Relaxed point defects in CdIn2GeN4 (I-42m)

Each is one defect in a periodic cell, named by the atoms that it adds and removes. Nearby atoms may have rearranged, and its site needn't be the most stable one. Unless it was free, the lattice is the bulk crystal's, which may come from another functional.

One N vacancy (Cd10Ge10In20N39), relaxed in r2SCAN:
79
Lattice="-4.9699 0 9.2714 -9.9397 4.9699 0 -17.3946 -7.4548 13.907" pbc="T T T"
N -8.528 3.594 1.123
In -2.502 0.012 2.313
In -9.94 2.476 2.305
N -8.873 1.067 3.53
N -11.018 3.896 3.536
Ge -9.947 0.001 4.626
Ge -4.975 -0.001 4.623
Cd -12.442 2.463 4.649
Cd -7.458 2.478 4.613
N -8.866 -1.065 5.716
N -11.012 1.075 5.731
N -6.048 1.073 5.714
N -13.836 3.899 5.717
In -9.933 -2.474 6.94
In -7.455 0.004 6.947
In -12.427 0.008 6.97
In -14.911 2.488 6.952
In -9.94 2.46 6.987
N -11.345 -1.415 8.177
N -6.385 -1.41 8.173
N -18.462 1.413 8.161
N -13.501 1.43 8.195
N -8.507 1.406 8.204
Cd -19.887 -0.012 9.218
Ge -12.412 -2.504 9.256
Cd -14.905 -0.008 9.263
Cd -9.943 0 9.28
Cd -4.976 0.006 9.26
Ge -17.393 2.485 9.266
Ge -12.429 2.506 9.291
N -11.331 -3.6 10.331
N -16.344 -3.548 10.346
N -18.507 -1.401 10.329
N -13.486 -1.437 10.35
N -8.525 -1.417 10.364
N -16.323 1.407 10.354
N -11.361 1.418 10.366
In -19.878 -2.487 11.603
In -14.919 -2.486 11.573
In -9.938 -2.498 11.58
In -22.356 -0.004 11.598
In -17.403 -0.003 11.574
In -12.429 -0.009 11.577
N -15.986 -6.032 12.805
N -18.802 -3.898 12.819
N -13.835 -3.891 12.794
N -20.951 -1.079 12.822
N -15.99 -1.073 12.8
N -11.01 -1.079 12.796
N -18.808 1.063 12.806
Ge -19.859 -4.967 13.931
Ge -14.903 -4.961 13.889
Cd -22.363 -2.492 13.918
Cd -17.395 -2.482 13.914
Cd -12.425 -2.48 13.898
Ge -19.876 -0.004 13.911
N -18.775 -6.035 15.037
N -20.948 -3.9 15.01
N -15.974 -3.888 14.984
N -23.772 -1.065 14.983
N -18.803 -1.07 15.011
N -20.947 1.08 14.991
In -22.39 -4.95 16.223
In -19.858 -2.503 16.228
In -22.35 0.001 16.21
In -17.291 -5.03 16.261
In -24.916 -2.381 16.259
N -21.307 -6.369 17.442
N -18.427 -3.601 17.432
N -23.485 -3.518 17.427
N -21.286 -1.419 17.439
Cd -19.89 -4.962 18.524
Ge -22.381 -2.477 18.521
Ge -27.387 -2.542 18.591
N -26.261 -3.568 19.644
N -28.412 -1.407 19.633
In -22.371 -4.968 20.848
In -29.838 -2.49 20.872
N -28.749 -3.892 22.09

Sb in place of one Ge atom (Cd16Ge15In32N64Sb, charge +1), relaxed in r2SCAN:
128
Lattice="0 -9.9397 -9.2714 -9.9397 0 -9.2714 9.9397 0 -9.2714" pbc="T T T"
N 1.137 -8.803 -24.349
N 3.89 -8.865 -22.077
N 1.075 -6.05 -22.077
N -1.137 -8.803 -22.009
In 2.533 -9.929 -20.805
In 0.01 -7.407 -20.805
N -3.578 -8.518 -19.628
N 1.406 -8.534 -19.634
N 6.376 -8.536 -19.644
N -1.422 -6.362 -19.627
N 3.562 -6.378 -19.642
N 1.403 -3.563 -19.644
Cd 4.97 -9.937 -18.537
Ge 2.488 -7.451 -18.537
Ge -2.492 -7.449 -18.533
Cd -4.97 -4.97 -18.535
Cd 0.002 -4.97 -18.537
Cd 4.969 -4.97 -18.536
N -6.366 -8.517 -17.458
N 8.53 -8.532 -17.452
N -1.424 -3.575 -17.457
N 1.408 -1.409 -17.452
N -1.413 -8.528 -17.44
N 3.56 -8.534 -17.442
N -3.565 -6.375 -17.437
N 1.406 -6.379 -17.442
N 6.38 -6.381 -17.444
N 3.558 -3.56 -17.444
In 7.407 -9.929 -16.279
In 0.011 -2.533 -16.279
In -2.485 -9.939 -16.22
In -4.966 -7.452 -16.223
In -0.002 -7.456 -16.22
In 4.964 -7.45 -16.228
In -2.489 -4.975 -16.222
In 2.489 -4.975 -16.229
N -1.137 -1.137 -15.077
N -3.897 -8.862 -15.005
N 1.078 -8.862 -15.006
N 6.051 -8.861 -15.009
N 8.861 -6.052 -15.009
N -6.043 -6.043 -15.011
N -1.078 -6.044 -15.005
N 3.89 -6.049 -15.006
N -3.898 -3.898 -15.01
N 1.078 -3.888 -15.009
N 6.048 -3.891 -15.005
N 3.888 -1.079 -15.009
Cd -2.484 -7.456 -13.901
Cd 2.483 -7.457 -13.901
Cd -7.418 -7.418 -13.879
Cd 7.417 -7.417 -13.925
Ge -4.971 -4.97 -13.908
Ge 0 -4.969 -13.91
Ge 4.969 -4.97 -13.912
Cd -7.457 -2.483 -13.902
Cd -2.522 -2.522 -13.879
Cd 2.522 -2.523 -13.925
Cd 7.456 -2.484 -13.901
Sb 0 0 -13.908
N -1.076 -8.865 -12.808
N 3.898 -8.864 -12.809
N -3.894 -6.047 -12.809
N 1.075 -6.042 -12.809
N 6.039 -6.04 -12.803
N -6.047 -3.894 -12.809
N -1.075 -3.891 -12.805
N 3.9 -3.901 -12.803
N 8.864 -3.899 -12.809
N -3.891 -1.076 -12.805
N 6.041 -1.076 -12.809
N 1.136 -1.137 -12.737
In 2.484 -9.939 -11.595
In -4.965 -7.45 -11.586
In 0.001 -7.456 -11.594
In 4.964 -7.451 -11.591
In -7.451 -4.965 -11.586
In -2.49 -4.976 -11.586
In 2.488 -4.976 -11.591
In 7.45 -4.965 -11.591
In -4.975 -2.49 -11.586
In 4.975 -2.489 -11.591
In -0.011 -2.533 -11.534
In -2.533 -0.011 -11.534
N 1.409 -8.531 -10.373
N -1.404 -6.377 -10.373
N 3.567 -6.372 -10.375
N -3.562 -3.563 -10.371
N 1.422 -3.578 -10.356
N 6.372 -3.568 -10.375
N -6.377 -1.404 -10.373
N -1.406 -1.406 -10.363
N 3.577 -1.422 -10.356
N 8.53 -1.409 -10.373
Ge -2.489 -7.451 -9.283
Ge 2.49 -7.45 -9.286
Cd -0.003 -4.97 -9.266
Ge -7.452 -2.489 -9.283
Ge -2.489 -2.489 -9.266
Ge 2.49 -2.491 -9.262
Ge 7.449 -2.491 -9.286
Cd -4.97 -0.003 -9.267
Cd -0.001 0 -9.248
N 1.423 -6.366 -8.186
N -1.407 -3.561 -8.171
N 3.564 -3.565 -8.166
N -3.561 -1.407 -8.171
N 1.411 -1.411 -8.169
N 6.365 -1.424 -8.186
In -0.012 -7.408 -7.008
In -2.49 -4.965 -6.957
In 2.488 -4.965 -6.951
In -4.965 -2.49 -6.957
In 4.965 -2.489 -6.951
In -7.407 -0.012 -7.008
In 0.001 -2.485 -6.949
In 2.484 -0.002 -6.948
N 1.077 -3.896 -5.734
N -1.079 -1.079 -5.735
N 3.896 -1.078 -5.734
Ge -0.001 -4.971 -4.638
Ge -4.971 -0.001 -4.638
Ge -0.001 0 -4.639
Ge 4.97 0 -4.638
N 1.075 -1.076 -3.537
In -0.002 -2.484 -2.323
In -2.485 -0.002 -2.323
Cd -0.001 0 -0.011

Sb in place of one Ge atom (Cd8Ge7In16N32Sb, charge +1), loosely relaxed in HSE06:
64
Lattice="-9.9397 0 0 0 -9.9397 0 -4.9699 -4.9699 9.2714" pbc="T T T"
Cd -9.94 -9.938 0.006
Cd -4.97 -9.938 0.004
Ge -2.487 -7.453 0.002
Cd -9.94 -4.968 0.004
Cd -4.971 -4.968 0.002
Ge -7.459 -2.48 0.001
N -6.367 -8.515 1.086
N -1.41 -8.529 1.106
N -8.519 -6.366 1.088
N -3.561 -6.378 1.097
N -6.382 -3.557 1.095
N -1.425 -3.572 1.085
N -8.532 -1.407 1.108
N -3.574 -1.421 1.088
In -7.407 -9.947 2.271
In -2.535 -9.927 2.272
In -9.951 -7.405 2.273
In -4.972 -7.443 2.313
In -7.448 -4.967 2.312
In -2.496 -4.967 2.313
In -9.932 -2.533 2.27
In -4.971 -2.492 2.312
N -11.071 -11.07 3.471
N -6.045 -11.017 3.532
N -3.897 -8.86 3.533
N -8.809 -8.808 3.472
N -11.019 -6.043 3.532
N -6.043 -6.039 3.529
N -8.863 -3.894 3.533
N -3.9 -3.897 3.53
Sb -9.941 -9.938 4.631
Ge -4.973 -9.936 4.632
Cd -2.522 -7.418 4.616
Ge -9.944 -4.967 4.632
Ge -4.973 -4.967 4.632
Cd -7.419 -2.521 4.616
Cd -7.42 -7.417 4.663
Cd -2.522 -2.519 4.662
N -3.899 -11.013 5.737
N -6.043 -8.862 5.739
N -8.866 -6.041 5.736
N -3.903 -6.037 5.74
N -11.017 -3.896 5.739
N -6.039 -3.9 5.742
N -8.811 -11.067 5.795
N -11.07 -8.81 5.794
In -9.95 -12.471 6.999
In -4.971 -12.431 6.959
In -12.473 -9.947 6.999
In -7.408 -9.929 7
In -9.933 -7.405 6.998
In -4.971 -7.443 6.959
In -12.436 -4.969 6.959
In -7.447 -4.968 6.958
N -13.503 -13.501 8.174
N -8.52 -13.514 8.182
N -6.364 -11.359 8.184
N -11.346 -11.345 8.163
N -13.516 -8.519 8.182
N -8.535 -8.532 8.161
N -11.36 -6.363 8.183
N -6.379 -6.376 8.174
Ge -12.426 -12.42 9.262
Ge -7.459 -7.453 9.262

Sb in place of one Ge atom (Cd8Ge7In16N32Sb, atomic moments summing to 0.6 μB), relaxed in HSE06:
64
Lattice="-9.9397 0 0 0 -9.9397 0 -4.9699 -4.9699 9.2714" pbc="T T T"
Cd -9.94 -9.938 0.007
Cd -4.971 -9.938 0.001
Ge -2.487 -7.453 0.003
Cd 0 -4.968 0.001
Ge -7.457 -2.483 0.003
N -6.367 -8.518 1.087
N -1.41 -8.528 1.107
N -8.52 -6.366 1.085
N -3.562 -6.377 1.095
N -6.379 -3.56 1.097
N -1.422 -3.572 1.087
N -8.531 -1.408 1.105
N -3.574 -1.419 1.084
In -7.41 -9.949 2.275
In -2.534 -9.928 2.275
In -9.95 -7.406 2.276
In -4.972 -7.444 2.313
In -7.449 -4.971 2.312
In -2.496 -4.967 2.313
In -9.93 -2.53 2.274
In -4.968 -2.49 2.312
N -11.074 -11.072 3.469
N -6.042 -11.016 3.532
N -3.9 -8.86 3.533
N -8.806 -8.805 3.47
N -11.019 -6.04 3.532
N -6.041 -6.038 3.528
N -8.863 -3.897 3.533
N -3.902 -3.898 3.53
Sb -9.942 -9.937 4.631
Ge -4.972 -9.938 4.635
Cd -2.521 -7.419 4.615
Ge -9.942 -4.968 4.634
Ge -4.972 -4.968 4.634
Cd -7.422 -2.518 4.613
Cd -7.422 -7.418 4.659
Cd -2.52 -2.517 4.659
N -3.9 -11.015 5.74
N -6.042 -8.86 5.738
N -8.864 -6.04 5.739
N -3.903 -6.037 5.742
N -11.019 -3.898 5.738
N -6.04 -3.899 5.739
N -8.81 -11.069 5.796
N -11.074 -8.806 5.797
In -9.952 -12.469 6.996
In -4.975 -12.431 6.959
In -12.471 -9.947 6.997
In -7.41 -9.927 6.996
In -9.934 -7.408 6.996
In -4.97 -7.445 6.96
In -12.434 -4.97 6.96
In -7.447 -4.965 6.959
N -13.504 -13.5 8.173
N -8.521 -13.511 8.183
N -6.367 -11.357 8.184
N -11.35 -11.347 8.164
N -13.515 -8.518 8.184
N -8.532 -8.529 8.163
N -11.361 -6.364 8.184
N -6.379 -6.375 8.174
Ge -12.426 -12.424 9.265
Cd -9.941 -9.938 9.267
Ge -7.456 -7.453 9.264

Se in place of one N atom (Cd8Ge8In16N31Se, charge +1), loosely relaxed in r2SCAN:
64
Lattice="-9.9397 0 0 0 -9.9397 0 -4.9699 -4.9699 9.2714" pbc="T T T"
Cd -9.943 -9.94 0.022
N -6.312 -8.515 1.019
N -8.519 -6.307 1.02
N -1.454 -8.535 1.063
N -3.568 -6.363 1.099
N -6.366 -3.561 1.1
N -1.413 -3.546 1.097
N -8.541 -1.451 1.064
N -3.55 -1.409 1.097
In -7.197 -10.116 2.071
In -10.12 -7.193 2.073
In -2.497 -9.936 2.324
In -4.967 -7.451 2.308
In -7.456 -4.961 2.308
In -2.523 -4.926 2.308
In -9.942 -2.492 2.325
In -4.929 -2.516 2.308
N -6.008 -11.066 3.545
N -3.905 -8.863 3.536
Se -8.749 -8.746 3.536
N -11.071 -6.005 3.544
N -6.003 -5.999 3.499
N -8.867 -3.901 3.537
N -11.076 -11.072 3.558
N -3.881 -3.877 3.551
Ge -4.969 -9.944 4.642
Cd -2.493 -7.46 4.632
Ge -9.952 -4.961 4.641
Ge -4.951 -4.945 4.635
Cd -7.464 -2.488 4.633
Cd -2.525 -2.521 4.689
Ge -10.133 -10.126 4.832
Cd -7.215 -7.209 4.881
N -3.915 -11.034 5.746
N -3.896 -6.047 5.729
N -11.038 -3.911 5.746
N -6.052 -3.892 5.729
N -8.893 -11.091 5.805
N -11.096 -8.889 5.805
N -6.016 -8.878 5.78
N -8.884 -6.012 5.78
In -9.982 -12.489 7.005
In -4.99 -12.434 6.964
In -12.494 -9.977 7.006
In -7.47 -9.94 6.951
In -9.947 -7.465 6.951
In -4.941 -7.439 6.981
In -12.44 -4.984 6.965
In -7.444 -4.938 6.98
N -13.517 -13.511 8.18
N -8.541 -13.51 8.172
N -11.352 -11.349 8.17
N -6.397 -11.349 8.17
N -13.513 -8.537 8.174
N -8.536 -8.532 8.164
N -11.354 -6.392 8.17
N -6.374 -6.371 8.168
Ge -7.502 -12.412 9.249
Cd -5.017 -9.886 9.217
Ge -12.419 -7.494 9.25
Cd -9.889 -5.012 9.216
Ge -12.431 -12.423 9.251
Cd -9.947 -9.942 9.259
Ge -7.456 -7.449 9.257

Se in place of one N atom (Cd8Ge8In16N31Se, charge +1), loosely relaxed in HSE06:
64
Lattice="-9.9397 0 0 0 -9.9397 0 -4.9699 -4.9699 9.2714" pbc="T T T"
Cd -9.943 -9.939 0.023
N -6.316 -8.511 1.025
N -8.515 -6.311 1.03
N -1.457 -8.533 1.067
N -3.565 -6.365 1.1
N -6.37 -3.557 1.098
N -1.418 -3.544 1.097
N -8.539 -1.453 1.072
N -3.548 -1.413 1.101
In -7.207 -10.107 2.08
In -10.112 -7.205 2.081
In -2.5 -9.935 2.327
In -4.965 -7.449 2.311
In -7.452 -4.958 2.311
In -2.52 -4.93 2.311
In -9.942 -2.498 2.328
In -4.934 -2.515 2.312
N -6.01 -11.061 3.542
N -3.904 -8.862 3.536
Se -8.762 -8.762 3.514
N -11.063 -6.009 3.54
N -5.998 -5.995 3.5
N -8.865 -3.902 3.536
N -3.88 -3.878 3.546
N -11.08 -11.078 3.553
Ge -4.971 -9.94 4.64
Cd -2.491 -7.459 4.633
Ge -9.951 -4.961 4.639
Ge -4.949 -4.94 4.635
Cd -7.463 -2.488 4.634
Cd -2.527 -2.523 4.69
Ge -10.137 -10.129 4.821
Cd -7.221 -7.215 4.863
N -3.92 -11.028 5.747
N -3.896 -6.042 5.731
N -6.047 -3.891 5.734
N -8.901 -11.085 5.801
N -11.09 -8.896 5.803
N -6.019 -8.879 5.783
N -8.884 -6.012 5.778
N -11.034 -3.915 5.751
In -9.979 -12.49 7.006
In -4.988 -12.433 6.968
In -12.495 -9.974 7.005
In -7.472 -9.943 6.952
In -9.948 -7.464 6.952
In -4.94 -7.436 6.978
In -12.439 -4.984 6.968
In -7.443 -4.938 6.977
N -13.515 -13.511 8.179
N -8.537 -13.511 8.171
N -11.354 -11.35 8.168
N -6.395 -11.349 8.172
N -13.514 -8.534 8.172
N -8.535 -8.53 8.161
N -11.352 -6.391 8.173
N -6.374 -6.371 8.165
Ge -12.432 -12.422 9.249
Ge -7.5 -12.413 9.248
Cd -5.013 -9.884 9.22
Ge -12.422 -7.49 9.249
Cd -9.886 -5.008 9.22
Cd -9.947 -9.943 9.259
Ge -7.456 -7.447 9.253

Se in place of one N atom (Cd8Ge8In16N31Se, atomic moments summing to 0.6 μB), loosely relaxed in HSE06:
64
Lattice="-9.9397 0 0 0 -9.9397 0 -4.9699 -4.9699 9.2714" pbc="T T T"
Cd -9.942 -9.938 0.022
N -6.316 -8.513 1.027
N -8.517 -6.31 1.027
N -1.456 -8.531 1.066
N -3.566 -6.365 1.099
N -6.37 -3.559 1.1
N -1.417 -3.544 1.096
N -8.537 -1.452 1.067
N -3.549 -1.411 1.096
In -7.196 -10.117 2.075
In -10.124 -7.187 2.071
In -2.499 -9.938 2.324
In -4.966 -7.449 2.309
In -7.453 -4.961 2.31
In -2.524 -4.926 2.306
In -9.943 -2.494 2.324
In -4.93 -2.517 2.306
N -6.006 -11.065 3.543
N -3.906 -8.865 3.534
Se -8.761 -8.75 3.539
N -11.069 -6.001 3.542
N -6.002 -5.998 3.502
N -8.869 -3.902 3.535
N -3.884 -3.879 3.548
N -11.076 -11.072 3.558
Ge -4.967 -9.945 4.642
Cd -2.494 -7.459 4.631
Ge -9.951 -4.961 4.642
Ge -4.951 -4.944 4.637
Cd -7.463 -2.49 4.633
Cd -2.526 -2.523 4.685
Ge -10.139 -10.133 4.838
Cd -7.222 -7.219 4.866
N -3.916 -11.031 5.748
N -3.897 -6.043 5.733
N -11.036 -3.912 5.749
N -6.048 -3.894 5.733
N -8.896 -11.088 5.806
N -11.094 -8.891 5.806
N -6.016 -8.879 5.778
N -8.883 -6.011 5.777
In -9.981 -12.489 7.006
In -4.989 -12.434 6.967
In -12.492 -9.977 7.007
In -7.468 -9.941 6.953
In -9.946 -7.463 6.952
In -4.943 -7.439 6.979
In -12.438 -4.983 6.968
In -7.443 -4.939 6.98
N -13.513 -13.508 8.18
N -8.539 -13.508 8.169
N -11.353 -11.35 8.17
N -6.397 -11.351 8.169
N -13.511 -8.535 8.169
N -8.534 -8.529 8.16
N -11.354 -6.392 8.171
N -6.375 -6.371 8.166
Ge -7.5 -12.413 9.248
Cd -5.014 -9.884 9.215
Ge -12.419 -7.493 9.249
Cd -9.888 -5.009 9.216
Ge -12.429 -12.422 9.254
Cd -9.946 -9.942 9.258
Ge -7.455 -7.448 9.255

P in place of one Ge atom (Cd16Ge15In32N64P, charge +1), relaxed in r2SCAN:
128
Lattice="0 -9.9397 -9.2714 -9.9397 0 -9.2714 9.9397 0 -9.2714" pbc="T T T"
In -2.467 -9.928 -25.457
In -0.012 -7.474 -25.457
N 0.967 -8.973 -24.153
N -0.964 -8.976 -22.208
N 3.89 -8.859 -22.095
N 1.081 -6.051 -22.095
In 2.467 -9.929 -20.903
In 0.013 -7.474 -20.903
In 4.975 -7.458 -20.855
In 2.483 -4.966 -20.855
N -3.538 -8.547 -19.681
N 1.399 -8.543 -19.665
N -1.393 -6.402 -19.681
N 6.381 -8.539 -19.635
N 3.56 -6.381 -19.647
N 1.402 -3.56 -19.635
Ge -2.473 -7.467 -18.566
Ge 2.479 -7.461 -18.556
Cd -4.97 -9.931 -18.538
Ge -7.466 -7.467 -18.528
Ge 7.461 -7.461 -18.538
Cd -4.97 -4.97 -18.537
Cd -0.009 -4.97 -18.538
Cd 4.97 -4.97 -18.538
Ge -2.473 -2.474 -18.528
Ge 2.48 -2.48 -18.538
N -1.407 -8.533 -17.451
N 3.557 -8.537 -17.453
N -3.551 -6.389 -17.464
N 1.404 -6.384 -17.453
N -6.403 -8.544 -17.408
N 8.539 -8.54 -17.424
N 6.383 -6.383 -17.441
N 3.557 -3.558 -17.44
N -1.397 -3.537 -17.407
N 1.402 -1.401 -17.424
In -4.961 -7.455 -16.228
In 0 -7.46 -16.228
In 4.965 -7.458 -16.233
In -2.485 -4.979 -16.227
In 2.483 -4.975 -16.233
In 0.013 -2.467 -16.185
In 2.467 -0.013 -16.185
N -3.889 -8.864 -15.01
N 1.078 -8.863 -15.008
N 6.051 -8.857 -14.994
N -1.075 -6.051 -15.01
N 3.891 -6.05 -15.009
N 8.857 -6.052 -14.994
N -6.047 -6.049 -15.013
N -3.891 -3.892 -15.013
N 1.084 -3.889 -14.994
N 6.05 -3.891 -15.009
N 3.889 -1.084 -14.994
N -0.966 -0.967 -14.882
Cd -7.451 -7.452 -13.899
Cd -2.482 -7.458 -13.9
Cd 2.483 -7.457 -13.905
Cd 7.452 -7.452 -13.909
Ge -4.97 -4.97 -13.907
Ge 0 -4.977 -13.911
Ge 4.97 -4.97 -13.915
Cd -7.457 -2.483 -13.9
Cd -2.488 -2.488 -13.9
Cd 2.488 -2.488 -13.909
P 0 0 -13.911
N 0.965 -0.966 -12.936
N -1.075 -8.865 -12.808
N 3.893 -8.867 -12.806
N -3.893 -6.048 -12.807
N 1.073 -6.048 -12.805
N 6.046 -6.047 -12.804
N -6.047 -3.893 -12.807
N -1.081 -3.89 -12.824
N 3.894 -3.895 -12.804
N 8.867 -3.893 -12.806
N -3.89 -1.082 -12.823
N 6.047 -1.074 -12.805
In 0 -7.46 -11.589
In 4.962 -7.455 -11.588
In -2.482 -4.975 -11.585
In 2.486 -4.979 -11.588
In 7.454 -4.963 -11.589
In -4.974 -2.483 -11.584
In -0.011 -2.467 -11.631
In 4.978 -2.486 -11.588
In -2.466 -0.013 -11.631
N 1.405 -8.536 -10.366
N -1.401 -6.381 -10.364
N 3.555 -6.386 -10.351
N -3.559 -3.56 -10.376
N 6.386 -3.555 -10.352
N 1.394 -3.54 -10.409
N -6.38 -1.402 -10.364
N -1.398 -1.399 -10.393
N 3.539 -1.394 -10.409
N 8.536 -1.405 -10.365
Cd 0.009 -4.97 -9.267
Ge -2.479 -2.48 -9.285
Ge 2.474 -2.474 -9.295
Cd 0 -0.001 -9.26
Cd 4.97 -0.01 -9.267
N -1.404 -3.557 -8.182
N 3.552 -3.553 -8.193
N -3.556 -1.405 -8.182
N 1.408 -1.408 -8.18
N 1.397 -6.404 -8.137
N 6.404 -1.397 -8.136
In -2.483 -4.966 -6.961
In 2.486 -4.962 -6.956
In -4.965 -2.484 -6.961
In 0 -2.481 -6.956
In 4.962 -2.486 -6.956
In -2.48 0 -6.956
In 2.481 -0.001 -6.956
N 1.076 -3.89 -5.739
N -1.077 -1.079 -5.737
N 3.89 -1.077 -5.739
Ge 0 -4.963 -4.64
Cd -2.483 -2.483 -4.633
Ge -4.962 -0.001 -4.64
Ge 0 0 -4.64
Ge 4.963 -0.001 -4.639
N 1.075 -1.076 -3.537
In 0 -2.481 -2.317
In -2.48 -0.001 -2.317
In 2.481 -0.001 -2.317
Cd 0 0 -0.002

P in place of one Ge atom (Cd8Ge7In16N32P, charge +1), relaxed in HSE06:
64
Lattice="-9.9397 0 0 0 -9.9397 0 -4.9699 -4.9699 9.2714" pbc="T T T"
Cd -4.97 -9.939 0.004
Ge -7.463 -7.457 0.003
Cd -9.941 -4.969 0.005
Cd -4.971 -4.969 0.03
Ge -2.484 -2.476 0.003
N -6.406 -8.541 1.127
N -1.408 -8.531 1.093
N -8.543 -6.403 1.128
N -3.557 -6.384 1.11
N -6.386 -3.554 1.107
N -1.4 -3.533 1.127
N -8.534 -1.406 1.093
N -3.537 -1.397 1.13
In -7.479 -9.955 2.342
In -2.463 -9.921 2.344
In -9.958 -7.476 2.343
In -4.972 -7.458 2.322
In -7.461 -4.967 2.322
In -2.482 -4.968 2.322
In -9.925 -2.46 2.342
In -4.973 -2.479 2.322
N -6.058 -11.014 3.544
N -3.885 -8.864 3.544
N -11.015 -6.054 3.543
N -6.053 -6.05 3.534
N -8.866 -3.881 3.545
N -3.889 -3.887 3.535
N -10.903 -10.903 3.653
N -8.975 -8.973 3.653
Cd -12.423 -12.422 4.648
P -9.944 -9.934 4.632
Ge -4.973 -9.937 4.632
Cd -2.484 -7.455 4.628
Ge -9.943 -4.966 4.632
Ge -4.973 -4.966 4.632
Cd -7.457 -2.482 4.629
Cd -7.456 -7.454 4.65
N -8.979 -10.899 5.613
N -10.903 -8.975 5.618
N -3.886 -11.011 5.724
N -6.055 -8.867 5.728
N -8.868 -6.053 5.724
N -3.891 -6.048 5.734
N -11.013 -3.883 5.727
N -6.05 -3.889 5.737
In -9.956 -12.398 6.928
In -4.97 -12.418 6.949
In -12.403 -9.955 6.928
In -7.481 -9.923 6.928
In -9.925 -7.475 6.929
In -4.972 -7.457 6.949
In -12.422 -4.967 6.948
In -7.461 -4.969 6.95
N -8.545 -13.477 8.142
N -6.402 -11.334 8.143
N -13.479 -8.545 8.141
N -11.335 -6.399 8.142
N -13.498 -13.496 8.161
N -11.344 -11.343 8.177
N -8.537 -8.535 8.176
N -6.383 -6.381 8.161
Cd -4.971 -4.968 9.249
Ge -7.463 -12.416 9.261
Ge -12.422 -7.458 9.259

P in place of one Ge atom (Cd8Ge7In16N32P, atomic moments summing to 0.6 μB), relaxed in HSE06:
64
Lattice="-9.9397 0 0 0 -9.9397 0 -4.9699 -4.9699 9.2714" pbc="T T T"
Cd -4.971 -9.938 0.001
Ge -7.462 -7.459 0.004
Cd -4.971 -4.969 0.025
Cd -0.002 -4.968 0.002
Ge -2.482 -2.477 0.004
N -6.405 -8.542 1.127
N -1.408 -8.532 1.097
N -8.544 -6.402 1.124
N -3.558 -6.382 1.109
N -6.385 -3.555 1.109
N -1.399 -3.534 1.127
N -8.535 -1.405 1.092
N -3.538 -1.396 1.125
In -7.481 -9.954 2.342
In -2.463 -9.925 2.345
In -9.954 -7.475 2.344
In -4.972 -7.458 2.322
In -7.463 -4.969 2.321
In -2.482 -4.968 2.321
In -9.926 -2.459 2.342
In -4.971 -2.477 2.321
N -6.057 -11.012 3.544
N -3.885 -8.864 3.545
N -11.015 -6.054 3.543
N -6.052 -6.048 3.534
N -8.867 -3.882 3.544
N -3.891 -3.888 3.534
N -10.902 -10.902 3.655
N -8.976 -8.975 3.655
Cd -12.424 -12.421 4.643
P -9.941 -9.936 4.635
Ge -4.972 -9.938 4.633
Cd -7.457 -7.454 4.645
Cd -2.483 -7.456 4.629
Ge -9.942 -4.968 4.634
Ge -4.972 -4.968 4.634
Cd -7.457 -2.481 4.627
N -8.978 -10.9 5.616
N -10.902 -8.976 5.615
N -3.885 -11.011 5.726
N -6.056 -8.865 5.725
N -8.868 -6.054 5.726
N -3.891 -6.048 5.736
N -11.014 -3.883 5.724
N -6.052 -3.888 5.735
In -9.957 -12.4 6.928
In -4.973 -12.418 6.95
In -12.401 -9.951 6.929
In -7.479 -9.922 6.929
In -9.929 -7.476 6.929
In -12.42 -4.967 6.95
In -4.972 -7.459 6.95
In -7.461 -4.967 6.951
N -8.545 -13.474 8.143
N -6.405 -11.335 8.144
N -13.479 -8.543 8.143
N -11.337 -6.4 8.144
N -13.498 -13.495 8.16
N -11.347 -11.344 8.175
N -8.536 -8.533 8.175
N -6.384 -6.381 8.161
Cd -4.971 -4.967 9.249
Ge -7.462 -12.417 9.264
Ge -12.421 -7.459 9.262

Nb in place of one Ge atom (Cd8Ge7In16N32Nb, charge +1), loosely relaxed in r2SCAN:
64
Lattice="-9.9397 0 0 0 -9.9397 0 -4.9699 -4.9699 9.2714" pbc="T T T"
Cd -4.969 -9.939 0.003
Cd -0.002 -9.937 0.004
Ge -2.482 -7.458 0.006
Cd -9.939 -4.97 0.003
Cd -4.972 -4.969 0.006
Ge -7.464 -2.476 0.007
N -6.359 -8.516 1.081
N -1.406 -8.533 1.112
N -8.514 -6.359 1.081
N -3.561 -6.378 1.094
N -6.382 -3.557 1.094
N -1.423 -3.58 1.081
N -8.539 -1.4 1.111
N -3.58 -1.426 1.08
In -7.408 -9.938 2.272
In -2.536 -9.938 2.271
In -9.94 -7.404 2.271
In -4.968 -7.445 2.314
In -7.448 -4.965 2.314
In -2.495 -4.971 2.314
In -9.941 -2.531 2.272
In -4.974 -2.492 2.314
N -11.071 -11.068 3.483
N -6.048 -11.016 3.534
N -3.894 -8.863 3.534
N -8.812 -8.809 3.484
N -11.017 -6.046 3.533
N -6.043 -6.042 3.531
N -8.864 -3.891 3.534
N -3.898 -3.896 3.531
Nb -9.948 -9.932 4.632
Ge -4.972 -9.938 4.634
Cd -2.522 -7.418 4.613
Ge -9.943 -4.968 4.634
Ge -4.973 -4.966 4.635
Cd -7.422 -2.518 4.612
Cd -7.422 -7.42 4.661
Cd -2.52 -2.518 4.661
N -3.893 -11.013 5.736
N -6.047 -8.864 5.736
N -8.866 -6.046 5.735
N -3.9 -6.038 5.74
N -11.015 -3.892 5.736
N -6.043 -3.896 5.74
N -8.817 -11.061 5.78
N -11.069 -8.809 5.79
In -9.941 -12.469 6.996
In -4.968 -12.431 6.957
In -12.473 -9.937 7
In -7.41 -9.938 6.997
In -9.942 -7.405 7.001
In -4.975 -7.444 6.956
In -12.434 -4.964 6.957
In -7.448 -4.971 6.955
N -13.502 -13.5 8.177
N -8.518 -13.519 8.187
N -6.36 -11.361 8.188
N -11.341 -11.34 8.16
N -13.522 -8.515 8.189
N -8.54 -8.538 8.159
N -11.364 -6.357 8.19
N -6.379 -6.377 8.176
Ge -12.42 -12.418 9.26
Ge -7.461 -7.46 9.259
